Relaxed structures: Pm-3m SrZrO3(100) on P4/nmm Bi2OS2(001)

1 cell of SrZrO3(100) on 1 of Bi2OS2(001), with [001] along [100]; the film is strained by −4.6% and −4.6% in the plane and +2.5% along its normal. The learned potential PET-MAD placed the film on the substrate, for up to three pairs of terminations. DFT then relaxed up to 6 Å on each side of the interface, with the rest of the substrate held and the rest of the film rigid, and the same atoms of each slab alone.

The interface (8 Bi, 19 O, 8 S, 5 Sr and 5 Zr atoms), relaxed in r2SCAN+rVV10:
45
Lattice="3.9508 0 0 0 3.9508 0 0 0 60.48" pbc="T T F"
S 0.004 1.98 7.05
Bi 1.967 0.002 7.393
S 1.976 0.002 9.879
Bi 0 1.975 11.213
O 0 0 12.468
O 1.975 1.975 12.468
Bi 1.975 0 13.723
S 0 1.975 15.075
Bi 0 1.975 17.578
S 1.975 0 17.94
S 0 1.975 20.917
Bi 1.975 0 21.279
S 1.975 0 23.782
Bi 0 1.975 25.134
O 0 0 26.389
O 1.975 1.975 26.389
Bi 1.975 0 27.643
S 0.001 1.977 28.972
S 1.977 0.005 31.476
Bi 0.004 1.981 31.469
O 1.977 1.981 33.933
Zr 1.978 0.005 34.318
O 0.003 0.005 34.669
O 1.979 0.006 36.415
Sr 0.003 1.982 36.401
O 1.965 1.982 38.268
Zr 1.976 0.007 38.56
O 3.95 0.003 38.849
O 1.977 0.008 40.7
Sr 0.001 1.983 40.7
O 0.001 0.008 42.823
Zr 1.977 0.008 42.823
O 1.977 1.983 42.823
O 1.977 0.008 44.946
Sr 0.001 1.983 44.946
O 0.001 0.008 47.068
Zr 1.977 0.008 47.068
O 1.977 1.983 47.068
Sr 0.001 1.983 49.139
O 1.976 0.005 49.176
Zr 1.97 0.004 51.337
O 1.928 1.976 51.267
O 3.94 3.926 51.292
Sr 0.001 1.986 53.198
O 1.969 3.949 53.424

The strained slab of Pm-3m SrZrO3(100) alone (15 O, 5 Sr and 5 Zr atoms), relaxed in r2SCAN+rVV10:
25
Lattice="3.9508 0 0 0 3.9508 0 0 0 33.6" pbc="T T F"
O 1.977 1.989 7.024
Zr 1.978 0.013 7.485
O 0.002 0.014 7.863
Sr 0.005 1.988 9.534
O 1.977 0.013 9.555
O 1.98 1.988 11.405
Zr 1.979 0.013 11.704
O 0.004 0.012 11.998
O 1.98 0.014 13.841
Sr 0.004 1.989 13.841
O 0.004 0.014 15.964
Zr 1.98 0.014 15.964
O 1.98 1.989 15.964
O 1.98 0.014 18.087
Sr 0.004 1.989 18.087
O 0.004 0.014 20.209
Zr 1.98 0.014 20.209
O 1.98 1.989 20.209
O 1.979 0.012 22.317
Sr 0.004 1.989 22.28
O 1.931 1.982 24.408
O 3.943 3.933 24.433
Zr 1.973 0.01 24.478
Sr 0.004 1.992 26.339
O 1.972 0.004 26.565

The interface (8 Bi, 19 O, 8 S, 5 Sr and 5 Zr atoms), relaxed in r2SCAN+rVV10:
45
Lattice="3.9508 0 0 0 3.9508 0 0 0 60.48" pbc="T T F"
S 0.004 1.98 6.777
Bi 1.967 0.002 7.121
S 1.976 0.002 9.606
Bi 0 1.975 10.941
O 0 0 12.196
O 1.975 1.975 12.196
Bi 1.975 0 13.451
S 0 1.975 14.802
Bi 0 1.975 17.306
S 1.975 0 17.667
S 0 1.975 20.645
Bi 1.975 0 21.006
S 1.975 0 23.509
Bi 0 1.975 24.861
O 0 0 26.116
O 1.975 1.975 26.116
Bi 1.975 0 27.371
S 0.001 1.974 28.716
Bi 0.002 1.973 31.232
S 1.979 3.948 31.392
O 0.001 1.973 34.118
Sr 1.982 3.932 34.361
O 1.973 1.892 36.196
Zr 0.002 1.961 36.231
O 3.919 3.927 36.379
Sr 1.986 0.007 38.419
O 0.007 1.963 38.382
Zr 0.009 1.971 40.495
O 1.984 1.971 40.495
O 0.009 3.946 40.495
O 0.009 1.971 42.618
Sr 1.984 3.946 42.618
Zr 0.009 1.971 44.741
O 1.984 1.971 44.741
O 0.009 3.946 44.741
O 0.009 1.971 46.863
Sr 1.984 3.946 46.863
O 0.036 3.945 48.714
Zr 0.011 1.97 49.002
O 1.99 1.964 49.283
O 0.021 1.972 51.14
Sr 1.968 3.947 51.16
O 3.942 3.946 52.839
Zr 0.001 1.97 53.213
O 1.974 1.97 53.665

The strained slab of Pm-3m SrZrO3(100) alone (15 O, 5 Sr and 5 Zr atoms), relaxed in r2SCAN+rVV10:
25
Lattice="3.9508 0 0 0 3.9508 0 0 0 33.6" pbc="T T F"
O 0.073 1.964 7.033
Sr 1.953 3.925 7.241
O 2.033 1.845 9.073
Zr 0.034 1.949 9.126
O 0.189 3.91 9.273
Sr 1.968 0.018 11.334
O 0.023 1.949 11.287
Zr 0.011 1.97 13.396
O 1.986 1.97 13.396
O 0.011 3.946 13.396
O 0.011 1.97 15.519
Sr 1.986 3.946 15.519
Zr 0.011 1.97 17.642
O 1.986 1.97 17.642
O 0.011 3.946 17.642
O 0.011 1.97 19.765
Sr 1.986 3.946 19.765
O 0.038 3.944 21.616
Zr 0.013 1.97 21.903
O 1.993 1.964 22.185
O 0.022 1.971 24.041
Sr 1.97 3.947 24.061
O 3.944 3.945 25.74
Zr 0.003 1.969 26.115
O 1.976 1.97 26.567
